Relaxed crystal structures

ReIrGa4 (F222), relaxed in r2SCAN:
{"group": "F222", "cell": {"a": 8.294, "b": 4.758, "c": 8.73}, "sites": [["Re", "4a", 0, 0, 0], ["Ir", "4c", 0.25, 0.25, 0.25], ["Ga", "8e", 0.3337, 0, 0], ["Ga", "8j", 0.5803, 0.25, 0.25]]}

ReIrGa2Al2 (F222), relaxed in r2SCAN:
{"group": "F222", "cell": {"a": 8.193, "b": 4.743, "c": 8.764}, "sites": [["Re", "4a", 0, 0, 0], ["Ir", "4c", 0.25, 0.25, 0.25], ["Al", "8e", 0.3314, 0, 0], ["Ga", "8j", 0.5807, 0.25, 0.25]]}

ReIrGa6 (Pmn21), relaxed in r2SCAN:
{"group": "Pmn2_1", "cell": {"a": 6.842, "b": 6.512, "c": 6.502}, "sites": [["Re", "2a", 0, 0.0935, 0.34], ["Ir", "2a", 0, 0.4168, 0.6632], ["Ga", "2a", 0, 0.25, -0.0038], ["Ga", "2a", 0, 0.75, 0.4899], ["Ga", "4b", 0.2641, 0.9108, 0.1463], ["Ga", "4b", 0.267, 0.6003, 0.8385]]}

TcIrGa4 (F222), relaxed in r2SCAN:
{"group": "F222", "cell": {"a": 8.264, "b": 4.759, "c": 8.718}, "sites": [["Tc", "4a", 0, 0, 0], ["Ir", "4c", 0.25, 0.25, 0.25], ["Ga", "8e", 0.3338, 0, 0], ["Ga", "8j", 0.5797, 0.25, 0.25]]}
